Relaxed structures from a DFT study of SiPh(OMe)3 adsorbed on amorphous HfO2 with 6.7 OH per nm²

They can include metastable forms and reference structures, such as a clean host or a free molecule. Learned potentials proposed many of the starting structures, and made any amorphous part.

A slab (C9H42Hf56O129Si), relaxed in r2SCAN+rVV10 with the first 98 atoms held:
237
Lattice="15.2472 0 0 -0.319 15.6743 0 0 0 37" pbc="T T F"
H 7.604 2.005 5
H -0.179 9.842 5
O 8.225 2.324 5.655
O 0.442 10.161 5.655
H 1.45 0.731 6.021
H 4.524 0.803 6.006
H 8.914 8.568 6.021
H 11.988 8.641 6.006
O 8.821 7.727 6.479
O 1.038 15.564 6.479
O 3.826 1.022 6.627
O 11.291 8.86 6.627
H 10.919 1.131 6.691
H 3.136 8.968 6.691
O 7.547 5.319 6.869
O -0.236 13.156 6.869
O 5.129 7.232 7.066
O 12.593 15.069 7.066
Hf 7.816 3.453 7.209
H 10.625 4.383 7.22
Hf 0.033 11.29 7.209
H 2.842 12.22 7.22
O 5.897 3.012 7.3
O 10.089 3.586 7.311
O 13.361 10.85 7.3
O 2.306 11.423 7.311
O 10.721 0.922 7.61
Hf 7.031 7.106 7.559
O 2.938 8.759 7.61
Hf 14.495 14.944 7.559
O 2.511 3.734 7.75
O 9.975 11.571 7.75
O 11.856 6.194 7.916
Hf 10.344 7.409 7.914
O 4.073 14.031 7.916
Hf 2.561 15.247 7.914
Hf 4.123 2.649 7.981
H 1.353 7.215 7.958
Hf 11.587 10.486 7.981
H 8.817 15.052 7.958
O 14.827 1.235 8.287
O 7.044 9.072 8.287
O 0.89 6.638 8.578
O 8.354 14.475 8.578
O 14.596 4.25 8.751
Hf 4.214 7.455 8.782
O 6.813 12.088 8.751
Hf 11.678 15.292 8.782
O 8.764 6.704 8.932
O 0.981 14.541 8.932
Hf 10.463 2.474 9.042
Hf 2.68 10.312 9.042
O 3.262 1.059 9.13
O 8.433 2.797 9.117
Hf 1.417 4.688 9.109
O 10.726 8.896 9.13
O 0.65 10.634 9.117
Hf 8.881 12.526 9.109
Hf 13.088 5.505 9.356
O 3.423 5.713 9.389
O 6.07 6.754 9.431
Hf 5.305 13.342 9.356
O 10.887 13.55 9.389
O 13.534 14.591 9.431
O 11.571 4.074 9.567
O 3.788 11.911 9.567
O 12.37 1.489 9.836
Hf 14.381 2.308 9.78
O 4.587 9.326 9.836
Hf 6.598 10.145 9.78
O 4.514 3.097 9.872
O 11.978 10.934 9.872
O 10.217 0.44 9.973
O 13.995 7.212 9.951
O 2.434 8.277 9.973
O 6.212 15.049 9.951
O 1.076 2.909 10.215
O 8.54 10.746 10.215
O 6.831 4.718 10.661
Hf 7.788 6.702 10.7
Hf 0.68 7.495 10.69
O 14.295 12.555 10.661
Hf 0.005 14.54 10.7
Hf 8.144 15.332 10.69
Hf 4.758 4.939 10.828
Hf 12.222 12.776 10.828
Hf 2.804 2.056 10.92
Hf 10.268 9.893 10.92
O 0.854 5.526 10.956
O 8.318 13.363 10.956
O 11.955 6.266 11.061
O 4.172 14.104 11.061
O 10.081 2.694 11.168
Hf 8.046 3.218 11.179
O 13.575 4.257 11.203
O 2.298 10.531 11.168
Hf 0.263 11.055 11.179
O 5.792 12.095 11.203
O 1.73 0.353 11.337
O 14.587 0.898 11.268
O 7.278 1.348 11.329
O 9.207 8.182 11.339
O 6.819 8.716 11.251
O 14.741 9.182 11.33
O 9.194 5.182 11.547
O 1.385 13.024 11.542
O 3.048 4.081 11.593
Hf 11.301 4.395 11.632
O 10.51 11.915 11.589
Hf 3.56 12.203 11.645
Hf 11.373 0.894 11.743
O 4.583 6.868 11.792
Hf 13.143 7.808 11.758
Hf 3.601 8.749 11.767
O 12.043 14.702 11.792
Hf 5.357 15.637 11.768
O 4.214 1.244 12.163
O 11.676 9.079 12.162
O 9.625 0.085 12.467
O 12.128 2.631 12.495
O 1.847 7.924 12.471
Hf 14.948 4.731 12.609
O 14.53 6.728 12.606
O 4.358 10.462 12.56
Hf 7.158 12.558 12.615
O 6.756 14.565 12.609
O 7.346 6.643 12.72
O 14.796 14.507 12.726
O 5.15 4.561 12.918
O 12.61 12.403 12.915
Hf 0.567 0.938 12.991
Hf 8.031 8.77 12.982
O 2.18 2.281 13.23
O 7.884 3.571 13.246
O 9.645 10.119 13.237
O 0.094 11.407 13.248
O 14.924 2.771 13.267
O 7.134 10.598 13.265
O 10.696 4.82 13.531
O 2.901 12.698 13.496
Hf 3.076 4.21 13.579
Hf 10.544 12.056 13.571
Hf 5.46 6.679 13.738
Hf 0.944 13.354 13.738
O 11.809 0.545 13.836
O 1.382 5.272 13.796
Hf 8.731 5.507 13.759
O 8.852 13.118 13.783
Hf 12.929 14.529 13.755
H 14.979 7.134 13.925
O 4.032 8.361 13.861
H 7.21 14.968 13.929
O 5.951 1.393 14.014
O 13.399 9.231 14.013
Hf 13.125 2.315 14.146
O 13.411 4.498 14.108
O 9.437 7.592 14.082
O 5.622 12.35 14.101
O 1.65 15.434 14.068
Hf 3.665 1.023 14.163
Hf 11.132 8.866 14.162
O 12.235 7.087 14.336
Hf 5.38 10.13 14.266
O 4.454 14.935 14.307
O 14.243 0.585 14.399
Hf 6.186 3.417 14.376
Hf 2.18 7.282 14.369
O 6.485 8.373 14.363
Hf 13.647 11.266 14.376
Hf 9.651 15.131 14.37
O 3.723 5.934 14.626
O 11.189 13.785 14.622
O 4.108 3.027 14.822
O 0.104 7.383 14.844
O 11.566 10.874 14.822
O 6.816 5.364 14.868
O 14.259 13.212 14.858
O 7.581 15.212 14.853
Hf 11.869 5.266 15.094
Hf 4.065 13.109 15.072
O 3.991 10.993 15.612
O 11.986 3.104 15.719
O 9.756 5.291 15.712
O 1.95 13.173 15.692
Hf 6.253 0.309 15.799
Hf 13.718 8.156 15.798
H 3.261 10.389 15.845
H 8.643 11.139 15.821
H 7.464 12.476 15.793
O 10.086 0.68 15.952
H 11.259 2.516 16.001
O 2.252 8.498 15.961
O 6.665 2.439 16.17
O 11.666 8.721 16.247
O 14.135 10.282 16.164
O 6.685 10.609 16.21
O 4.196 0.861 16.251
C 7.759 11.561 16.302
H 1.555 13.683 16.406
H 9.316 0.733 16.538
H 9.333 5.667 16.489
H 1.458 8.547 16.517
H 4.138 1.744 16.635
O 12.972 6.239 16.642
H 11.598 9.601 16.634
O 5.216 14.044 16.609
H 5.802 6.827 16.732
H 8.491 8.311 16.652
H 7.139 2.609 16.988
O 5.116 8.775 16.977
H 14.608 10.463 16.98
H 4.059 7.039 17.073
C 5.061 7.388 17.311
H 7.991 11.768 17.35
H 5.546 13.71 17.445
O 7.367 0.4 17.493
H 13.339 5.904 17.461
O 14.851 8.244 17.486
Si 6.163 9.847 17.593
C 8.562 8.379 17.737
H 10.39 7.256 17.809
H -0.125 7.478 17.994
H 7.3 15.319 18.026
H 3.738 12.02 18.27
H 5.264 7.231 18.375
C 9.621 7.754 18.387
H 3.477 10.268 18.358
C 7.598 9.091 18.466
O 5.45 10.901 18.604
C 4.049 11.101 18.772
C 9.722 7.821 19.773
H 3.845 11.193 19.84
C 7.722 9.154 19.859
H 10.55 7.337 20.277
H 6.989 9.709 20.434
C 8.774 8.521 20.509
H 8.859 8.58 21.588

A slab (C9H42Hf56O129Si), relaxed in r2SCAN+rVV10 with the first 98 atoms held:
237
Lattice="15.2472 0 0 -0.319 15.6743 0 0 0 37" pbc="T T F"
H 7.604 2.005 5
H -0.179 9.842 5
O 8.225 2.324 5.655
O 0.442 10.161 5.655
H 1.45 0.731 6.021
H 4.524 0.803 6.006
H 8.914 8.568 6.021
H 11.988 8.641 6.006
O 8.821 7.727 6.479
O 1.038 15.564 6.479
O 3.826 1.022 6.627
O 11.291 8.86 6.627
H 10.919 1.131 6.691
H 3.136 8.968 6.691
O 7.547 5.319 6.869
O -0.236 13.156 6.869
O 5.129 7.232 7.066
O 12.593 15.069 7.066
Hf 7.816 3.453 7.209
H 10.625 4.383 7.22
Hf 0.033 11.29 7.209
H 2.842 12.22 7.22
O 5.897 3.012 7.3
O 10.089 3.586 7.311
O 13.361 10.85 7.3
O 2.306 11.423 7.311
O 10.721 0.922 7.61
Hf 7.031 7.106 7.559
O 2.938 8.759 7.61
Hf 14.495 14.944 7.559
O 2.511 3.734 7.75
O 9.975 11.571 7.75
O 11.856 6.194 7.916
Hf 10.344 7.409 7.914
O 4.073 14.031 7.916
Hf 2.561 15.247 7.914
Hf 4.123 2.649 7.981
H 1.353 7.215 7.958
Hf 11.587 10.486 7.981
H 8.817 15.052 7.958
O 14.827 1.235 8.287
O 7.044 9.072 8.287
O 0.89 6.638 8.578
O 8.354 14.475 8.578
O 14.596 4.25 8.751
Hf 4.214 7.455 8.782
O 6.813 12.088 8.751
Hf 11.678 15.292 8.782
O 8.764 6.704 8.932
O 0.981 14.541 8.932
Hf 10.463 2.474 9.042
Hf 2.68 10.312 9.042
O 3.262 1.059 9.13
O 8.433 2.797 9.117
Hf 1.417 4.688 9.109
O 10.726 8.896 9.13
O 0.65 10.634 9.117
Hf 8.881 12.526 9.109
Hf 13.088 5.505 9.356
O 3.423 5.713 9.389
O 6.07 6.754 9.431
Hf 5.305 13.342 9.356
O 10.887 13.55 9.389
O 13.534 14.591 9.431
O 11.571 4.074 9.567
O 3.788 11.911 9.567
O 12.37 1.489 9.836
Hf 14.381 2.308 9.78
O 4.587 9.326 9.836
Hf 6.598 10.145 9.78
O 4.514 3.097 9.872
O 11.978 10.934 9.872
O 10.217 0.44 9.973
O 13.995 7.212 9.951
O 2.434 8.277 9.973
O 6.212 15.049 9.951
O 1.076 2.909 10.215
O 8.54 10.746 10.215
O 6.831 4.718 10.661
Hf 7.788 6.702 10.7
Hf 0.68 7.495 10.69
O 14.295 12.555 10.661
Hf 0.005 14.54 10.7
Hf 8.144 15.332 10.69
Hf 4.758 4.939 10.828
Hf 12.222 12.776 10.828
Hf 2.804 2.056 10.92
Hf 10.268 9.893 10.92
O 0.854 5.526 10.956
O 8.318 13.363 10.956
O 11.955 6.266 11.061
O 4.172 14.104 11.061
O 10.081 2.694 11.168
Hf 8.046 3.218 11.179
O 13.575 4.257 11.203
O 2.298 10.531 11.168
Hf 0.263 11.055 11.179
O 5.792 12.095 11.203
O 1.731 0.353 11.333
O 14.591 0.893 11.264
O 7.277 1.348 11.329
O 9.206 8.182 11.333
O 6.813 8.722 11.261
O 14.747 9.181 11.333
O 9.196 5.184 11.547
O 3.049 4.077 11.596
Hf 11.304 4.392 11.634
O 10.509 11.918 11.592
O 1.412 13.022 11.557
Hf 11.378 0.89 11.739
Hf 3.609 8.745 11.742
Hf 3.536 12.221 11.663
Hf 5.351 15.649 11.748
O 4.589 6.865 11.774
Hf 13.144 7.801 11.766
O 12.051 14.701 11.788
O 4.198 1.229 12.173
O 11.685 9.082 12.16
O 9.636 0.073 12.459
O 12.131 2.628 12.491
O 1.854 7.904 12.457
O 4.352 10.462 12.513
Hf 14.949 4.726 12.604
O 14.54 6.728 12.61
Hf 7.132 12.576 12.637
O 6.721 14.571 12.625
O 7.35 6.647 12.718
O 14.806 14.502 12.724
O 5.144 4.572 12.917
O 12.611 12.4 12.912
Hf 0.576 0.935 12.993
Hf 8.045 8.768 12.98
O 2.183 2.283 13.245
O 7.882 3.576 13.243
O 9.653 10.11 13.23
O 0.094 11.41 13.244
O 14.929 2.769 13.261
O 7.156 10.609 13.261
O 10.697 4.807 13.534
Hf 3.073 4.21 13.582
Hf 10.533 12.055 13.575
O 2.929 12.664 13.559
Hf 5.462 6.677 13.731
Hf 0.963 13.35 13.745
O 11.819 0.545 13.83
O 1.383 5.276 13.785
Hf 8.739 5.512 13.758
O 4.048 8.354 13.825
O 8.834 13.109 13.816
Hf 12.942 14.524 13.75
H 7.245 15.061 13.891
O 5.93 1.402 14.005
H 14.976 7.092 13.951
O 13.415 9.231 14.022
Hf 13.132 2.316 14.142
O 13.415 4.499 14.097
O 9.447 7.585 14.067
O 5.56 12.308 14.133
O 1.656 15.44 14.065
Hf 3.674 1.025 14.19
Hf 11.138 8.861 14.16
Hf 5.386 10.109 14.19
O 12.242 7.085 14.305
Hf 2.166 7.288 14.331
O 14.249 0.584 14.396
Hf 6.184 3.436 14.369
O 6.496 8.378 14.369
Hf 13.646 11.272 14.372
O 4.411 14.922 14.388
Hf 9.684 15.147 14.377
O 3.714 5.953 14.617
O 11.201 13.777 14.614
O 4.109 3.04 14.835
O 11.565 10.869 14.814
O 7.641 15.344 14.79
O 6.806 5.378 14.861
O 0.108 7.347 14.867
O 14.263 13.212 14.858
Hf 11.88 5.275 15.091
Hf 4.072 13.127 15.182
O 11.998 3.11 15.715
O 9.77 5.313 15.71
O 2.178 8.77 15.716
H 3.157 9.962 15.712
O 3.96 10.61 15.683
O 1.913 13.184 15.675
Hf 6.324 0.373 15.795
Hf 13.727 8.168 15.805
H 7.861 11.69 15.751
O 10.151 0.672 15.974
H 11.28 2.515 16.006
O 6.692 2.513 16.16
O 14.096 10.305 16.182
O 4.25 0.875 16.286
O 11.662 8.712 16.251
H 1.445 8.823 16.348
O 6.201 10.598 16.277
H 8.18 10.038 16.357
H 1.466 13.546 16.443
H 9.372 0.75 16.548
H 9.383 5.771 16.461
C 7.575 10.938 16.489
O 5.53 14.108 16.479
O 12.996 6.25 16.623
H 11.614 9.605 16.611
H 4.18 1.753 16.68
H 5.611 7.956 16.794
H 7.204 2.681 16.954
H 14.586 10.482 16.988
Si 4.862 10.757 17.341
O 3.97 12.219 17.346
H 5.923 13.7 17.253
O 7.481 0.522 17.466
H 4.705 5.782 17.474
H 13.297 5.98 17.491
C 4.763 7.926 17.475
O 14.9 8.279 17.457
H 7.713 11.336 17.492
C 4.257 6.691 17.861
H 0.101 7.534 17.862
C 4.194 9.12 17.936
H 7.395 15.448 18.018
H 3.382 14.036 18.098
C 3.705 13.064 18.473
C 3.168 6.627 18.724
O 5.741 11.241 18.703
C 3.116 9.034 18.821
H 7.001 9.579 18.906
H 2.768 5.665 19.026
H 2.907 12.619 19.07
H 4.589 13.186 19.094
C 2.602 7.802 19.209
H 2.652 9.939 19.205
C 6.476 10.335 19.502
H 1.761 7.761 19.892
H 7.218 10.9 20.072
H 5.82 9.808 20.2

A slab (C9H42Hf56O129Si), relaxed in r2SCAN+rVV10 with the first 98 atoms held:
237
Lattice="15.2472 0 0 -0.319 15.6743 0 0 0 37" pbc="T T F"
H 7.604 2.005 5
H -0.179 9.842 5
O 8.225 2.324 5.655
O 0.442 10.161 5.655
H 1.45 0.731 6.021
H 4.524 0.803 6.006
H 8.914 8.568 6.021
H 11.988 8.641 6.006
O 8.821 7.727 6.479
O 1.038 15.564 6.479
O 3.826 1.022 6.627
O 11.291 8.86 6.627
H 10.919 1.131 6.691
H 3.136 8.968 6.691
O 7.547 5.319 6.869
O -0.236 13.156 6.869
O 5.129 7.232 7.066
O 12.593 15.069 7.066
Hf 7.816 3.453 7.209
H 10.625 4.383 7.22
Hf 0.033 11.29 7.209
H 2.842 12.22 7.22
O 5.897 3.012 7.3
O 10.089 3.586 7.311
O 13.361 10.85 7.3
O 2.306 11.423 7.311
O 10.721 0.922 7.61
Hf 7.031 7.106 7.559
O 2.938 8.759 7.61
Hf 14.495 14.944 7.559
O 2.511 3.734 7.75
O 9.975 11.571 7.75
O 11.856 6.194 7.916
Hf 10.344 7.409 7.914
O 4.073 14.031 7.916
Hf 2.561 15.247 7.914
Hf 4.123 2.649 7.981
H 1.353 7.215 7.958
Hf 11.587 10.486 7.981
H 8.817 15.052 7.958
O 14.827 1.235 8.287
O 7.044 9.072 8.287
O 0.89 6.638 8.578
O 8.354 14.475 8.578
O 14.596 4.25 8.751
Hf 4.214 7.455 8.782
O 6.813 12.088 8.751
Hf 11.678 15.292 8.782
O 8.764 6.704 8.932
O 0.981 14.541 8.932
Hf 10.463 2.474 9.042
Hf 2.68 10.312 9.042
O 3.262 1.059 9.13
O 8.433 2.797 9.117
Hf 1.417 4.688 9.109
O 10.726 8.896 9.13
O 0.65 10.634 9.117
Hf 8.881 12.526 9.109
Hf 13.088 5.505 9.356
O 3.423 5.713 9.389
O 6.07 6.754 9.431
Hf 5.305 13.342 9.356
O 10.887 13.55 9.389
O 13.534 14.591 9.431
O 11.571 4.074 9.567
O 3.788 11.911 9.567
O 12.37 1.489 9.836
Hf 14.381 2.308 9.78
O 4.587 9.326 9.836
Hf 6.598 10.145 9.78
O 4.514 3.097 9.872
O 11.978 10.934 9.872
O 10.217 0.44 9.973
O 13.995 7.212 9.951
O 2.434 8.277 9.973
O 6.212 15.049 9.951
O 1.076 2.909 10.215
O 8.54 10.746 10.215
O 6.831 4.718 10.661
Hf 7.788 6.702 10.7
Hf 0.68 7.495 10.69
O 14.295 12.555 10.661
Hf 0.005 14.54 10.7
Hf 8.144 15.332 10.69
Hf 4.758 4.939 10.828
Hf 12.222 12.776 10.828
Hf 2.804 2.056 10.92
Hf 10.268 9.893 10.92
O 0.854 5.526 10.956
O 8.318 13.363 10.956
O 11.955 6.266 11.061
O 4.172 14.104 11.061
O 10.081 2.694 11.168
Hf 8.046 3.218 11.179
O 13.575 4.257 11.203
O 2.298 10.531 11.168
Hf 0.263 11.055 11.179
O 5.792 12.095 11.203
O 1.743 0.345 11.339
O 14.601 0.877 11.253
O 7.279 1.344 11.332
O 9.195 8.189 11.336
O 6.805 8.734 11.268
O 14.74 9.185 11.329
O 9.173 5.187 11.541
O 3.047 4.078 11.588
Hf 11.332 4.374 11.644
O 10.513 11.916 11.595
Hf 3.522 12.23 11.634
O 1.409 13.02 11.55
Hf 3.59 8.73 11.744
Hf 11.39 0.91 11.758
O 4.578 6.864 11.793
Hf 13.139 7.803 11.765
O 12.051 14.703 11.788
Hf 5.361 15.641 11.765
O 4.217 1.245 12.164
O 11.674 9.077 12.165
O 9.636 0.081 12.467
O 12.142 2.629 12.54
O 1.841 7.923 12.467
O 4.347 10.465 12.493
Hf 14.942 4.727 12.608
O 14.534 6.729 12.61
Hf 7.169 12.567 12.609
O 6.754 14.566 12.612
O 7.332 6.667 12.726
O 14.81 14.483 12.725
O 5.148 4.564 12.916
O 12.614 12.398 12.922
Hf 0.568 0.928 12.984
Hf 8.034 8.774 12.992
O 2.182 2.278 13.236
O 14.925 2.763 13.249
O 7.875 3.572 13.247
O 9.646 10.116 13.237
O 0.098 11.407 13.247
O 7.142 10.607 13.266
O 10.685 4.85 13.503
O 2.91 12.647 13.533
Hf 3.086 4.22 13.57
Hf 10.539 12.049 13.582
Hf 8.732 5.517 13.743
Hf 12.924 14.517 13.742
O 11.83 0.53 13.844
O 1.395 5.285 13.774
Hf 5.468 6.692 13.756
O 4.025 8.382 13.836
O 8.846 13.108 13.793
Hf 0.947 13.34 13.76
H 14.993 7.137 13.931
H 7.202 14.949 13.948
O 5.943 1.395 14.024
O 13.401 9.217 14.02
O 13.408 4.504 14.102
O 9.433 7.592 14.067
Hf 5.344 10.153 14.145
O 5.628 12.335 14.101
O 1.656 15.426 14.078
Hf 3.668 1.023 14.162
Hf 13.163 2.308 14.233
Hf 11.133 8.857 14.17
O 12.223 7.083 14.331
O 4.456 14.923 14.315
O 14.265 0.548 14.377
Hf 6.185 3.431 14.379
Hf 2.189 7.293 14.371
O 6.461 8.421 14.399
Hf 13.649 11.244 14.38
Hf 9.645 15.143 14.36
O 3.729 5.946 14.622
O 11.181 13.785 14.619
O 4.102 3.033 14.822
O 11.572 10.869 14.831
O 6.797 5.376 14.861
O 0.119 7.377 14.854
O 14.271 13.199 14.875
O 7.574 15.204 14.866
Hf 11.848 5.25 15.093
Hf 4.091 13.109 15.09
H 1.056 3.115 15.389
O 11.799 3.112 15.627
H 0.087 4.561 15.746
O 9.732 5.319 15.693
O 4.205 10.945 15.716
O 1.98 13.138 15.712
Hf 6.255 0.324 15.805
O 10.024 0.853 15.811
H 11.043 2.507 15.803
Hf 13.71 8.119 15.812
O 2.306 8.506 15.96
H 3.478 10.359 16.002
C 0.395 3.586 16.115
O 6.646 2.453 16.182
O 14.134 10.261 16.168
O 4.189 0.88 16.257
O 14.472 2.742 16.252
O 11.66 8.694 16.26
H 9.279 0.889 16.428
H 9.336 5.793 16.428
H 1.584 13.576 16.47
H 4.148 1.78 16.604
O 13.012 6.177 16.611
H 1.539 8.548 16.551
H 11.609 9.575 16.649
O 5.199 14.082 16.629
H 13.657 15.278 16.856
H 7.137 2.638 16.987
H 14.613 10.428 16.984
H 0.907 3.681 17.073
H 1.117 0.886 17.214
H 13.376 5.67 17.347
H 12.119 13.418 17.268
C 12.754 15.458 17.432
O 7.396 0.409 17.487
O 14.823 8.224 17.503
H 5.462 13.827 17.513
C 11.887 14.398 17.669
Si 14.021 2.424 17.817
C 12.782 1.069 17.916
H 7.443 15.292 17.888
H 15.002 7.46 18.054
C 0.974 0.952 18.299
C 10.725 14.602 18.403
O 13.515 3.847 18.451
C 11.596 1.257 18.635
H 10.056 13.77 18.596
H 0.556 0.007 18.658
O 0.123 2.038 18.653
H 1.944 1.114 18.767
C 10.736 0.196 18.883
H 11.335 2.248 18.994
H 9.819 0.364 19.436
C 13.558 4.123 19.853
H 13.024 5.057 20.025
H 14.591 4.223 20.191
H 13.076 3.328 20.428

A slab (C9H42Hf56O129Si), relaxed in r2SCAN+rVV10 with the first 98 atoms held:
237
Lattice="15.2472 0 0 -0.319 15.6743 0 0 0 37" pbc="T T F"
H 7.604 2.005 5
H -0.179 9.842 5
O 8.225 2.324 5.655
O 0.442 10.161 5.655
H 1.45 0.731 6.021
H 4.524 0.803 6.006
H 8.914 8.568 6.021
H 11.988 8.641 6.006
O 8.821 7.727 6.479
O 1.038 15.564 6.479
O 3.826 1.022 6.627
O 11.291 8.86 6.627
H 10.919 1.131 6.691
H 3.136 8.968 6.691
O 7.547 5.319 6.869
O -0.236 13.156 6.869
O 5.129 7.232 7.066
O 12.593 15.069 7.066
Hf 7.816 3.453 7.209
H 10.625 4.383 7.22
Hf 0.033 11.29 7.209
H 2.842 12.22 7.22
O 5.897 3.012 7.3
O 10.089 3.586 7.311
O 13.361 10.85 7.3
O 2.306 11.423 7.311
O 10.721 0.922 7.61
Hf 7.031 7.106 7.559
O 2.938 8.759 7.61
Hf 14.495 14.944 7.559
O 2.511 3.734 7.75
O 9.975 11.571 7.75
O 11.856 6.194 7.916
Hf 10.344 7.409 7.914
O 4.073 14.031 7.916
Hf 2.561 15.247 7.914
Hf 4.123 2.649 7.981
H 1.353 7.215 7.958
Hf 11.587 10.486 7.981
H 8.817 15.052 7.958
O 14.827 1.235 8.287
O 7.044 9.072 8.287
O 0.89 6.638 8.578
O 8.354 14.475 8.578
O 14.596 4.25 8.751
Hf 4.214 7.455 8.782
O 6.813 12.088 8.751
Hf 11.678 15.292 8.782
O 8.764 6.704 8.932
O 0.981 14.541 8.932
Hf 10.463 2.474 9.042
Hf 2.68 10.312 9.042
O 3.262 1.059 9.13
O 8.433 2.797 9.117
Hf 1.417 4.688 9.109
O 10.726 8.896 9.13
O 0.65 10.634 9.117
Hf 8.881 12.526 9.109
Hf 13.088 5.505 9.356
O 3.423 5.713 9.389
O 6.07 6.754 9.431
Hf 5.305 13.342 9.356
O 10.887 13.55 9.389
O 13.534 14.591 9.431
O 11.571 4.074 9.567
O 3.788 11.911 9.567
O 12.37 1.489 9.836
Hf 14.381 2.308 9.78
O 4.587 9.326 9.836
Hf 6.598 10.145 9.78
O 4.514 3.097 9.872
O 11.978 10.934 9.872
O 10.217 0.44 9.973
O 13.995 7.212 9.951
O 2.434 8.277 9.973
O 6.212 15.049 9.951
O 1.076 2.909 10.215
O 8.54 10.746 10.215
O 6.831 4.718 10.661
Hf 7.788 6.702 10.7
Hf 0.68 7.495 10.69
O 14.295 12.555 10.661
Hf 0.005 14.54 10.7
Hf 8.144 15.332 10.69
Hf 4.758 4.939 10.828
Hf 12.222 12.776 10.828
Hf 2.804 2.056 10.92
Hf 10.268 9.893 10.92
O 0.854 5.526 10.956
O 8.318 13.363 10.956
O 11.955 6.266 11.061
O 4.172 14.104 11.061
O 10.081 2.694 11.168
Hf 8.046 3.218 11.179
O 13.575 4.257 11.203
O 2.298 10.531 11.168
Hf 0.263 11.055 11.179
O 5.792 12.095 11.203
O 1.73 0.352 11.336
O 14.588 0.896 11.268
O 7.276 1.348 11.329
O 9.207 8.182 11.339
O 6.818 8.714 11.253
O 14.743 9.181 11.333
O 1.391 13.024 11.542
O 3.049 4.079 11.595
Hf 11.305 4.393 11.634
O 9.192 5.183 11.55
O 10.511 11.915 11.589
Hf 3.548 12.212 11.644
Hf 11.373 0.892 11.744
O 4.587 6.865 11.788
Hf 13.144 7.803 11.765
Hf 3.607 8.748 11.758
O 12.042 14.701 11.793
Hf 5.356 15.641 11.763
O 4.208 1.238 12.165
O 11.681 9.082 12.163
O 9.623 0.086 12.467
O 12.131 2.628 12.492
O 1.853 7.918 12.467
O 4.359 10.466 12.539
Hf 14.953 4.73 12.609
O 14.538 6.729 12.611
Hf 7.158 12.564 12.608
O 6.748 14.566 12.61
O 7.346 6.646 12.725
O 14.797 14.504 12.726
O 5.15 4.56 12.922
O 12.612 12.401 12.916
Hf 0.57 0.936 12.992
Hf 8.032 8.765 12.983
O 2.183 2.278 13.238
O 7.881 3.568 13.247
O 9.647 10.115 13.237
O 7.142 10.6 13.249
O 0.092 11.409 13.247
O 14.925 2.77 13.266
O 10.693 4.808 13.533
O 2.903 12.688 13.504
Hf 3.075 4.211 13.582
Hf 10.55 12.056 13.57
Hf 5.46 6.679 13.742
Hf 0.949 13.354 13.743
O 11.808 0.544 13.836
O 1.382 5.271 13.792
Hf 8.73 5.503 13.76
O 4.047 8.366 13.843
O 8.859 13.123 13.773
Hf 12.932 14.529 13.756
H 14.985 7.112 13.947
H 7.209 14.974 13.931
O 5.935 1.377 14.019
O 13.408 9.232 14.024
Hf 13.127 2.315 14.145
O 13.411 4.498 14.1
O 9.439 7.588 14.079
O 5.623 12.34 14.102
O 1.65 15.428 14.068
Hf 3.669 1.019 14.173
Hf 11.133 8.86 14.162
Hf 5.379 10.145 14.233
O 12.239 7.085 14.313
O 4.438 14.918 14.343
O 14.244 0.584 14.399
Hf 6.185 3.405 14.38
Hf 2.181 7.305 14.359
O 6.482 8.384 14.377
Hf 13.649 11.268 14.379
Hf 9.653 15.129 14.371
O 3.716 5.948 14.617
O 11.192 13.783 14.622
O 4.109 3.031 14.832
O 11.567 10.87 14.822
O 6.808 5.36 14.875
O 0.11 7.367 14.865
O 14.261 13.213 14.861
O 7.582 15.214 14.855
Hf 11.874 5.272 15.089
Hf 4.064 13.083 15.097
H 8.527 10.967 15.397
O 4.013 10.945 15.626
O 11.989 3.109 15.716
O 9.763 5.303 15.712
H 7.536 12.403 15.734
O 1.947 13.153 15.694
Hf 6.244 0.279 15.813
Hf 13.721 8.161 15.804
O 2.241 8.69 15.81
H 3.259 10.338 15.801
O 10.088 0.667 15.96
H 11.262 2.523 16.003
C 7.852 11.434 16.112
O 6.672 2.421 16.167
O 14.112 10.29 16.182
O 6.689 10.578 16.241
O 4.196 0.859 16.263
O 11.654 8.716 16.257
H 1.496 8.725 16.427
H 1.55 13.625 16.43
H 9.368 5.743 16.469
H 9.322 0.708 16.552
O 12.982 6.245 16.627
H 11.612 9.616 16.602
O 5.231 14.007 16.617
H 4.146 1.739 16.654
H 6.21 7.385 16.85
H 7.15 2.587 16.983
H 14.603 10.475 16.986
H 8.547 8.668 17.079
H 8.351 11.541 17.076
H 4.661 5.537 17.266
C 5.306 7.574 17.422
H 5.601 13.511 17.357
O 7.356 0.384 17.505
H 13.247 5.989 17.511
O 14.863 8.246 17.485
C 4.434 6.52 17.661
Si 6.269 10.212 17.804
H -0.019 7.454 17.884
C 5.022 8.863 17.898
H 7.215 15.299 18.062
C 8.486 8.73 18.172
C 3.271 6.733 18.392
O 5.78 11.619 18.484
H 2.596 5.906 18.587
H 8.119 7.776 18.56
H 9.485 8.915 18.565
C 3.834 9.06 18.614
O 7.636 9.794 18.594
C 2.969 8.005 18.865
H 3.579 10.054 18.968
H 2.052 8.181 19.417
C 5.832 11.845 19.895
H 5.293 12.769 20.104
H 6.867 11.939 20.228
H 5.358 11.027 20.445
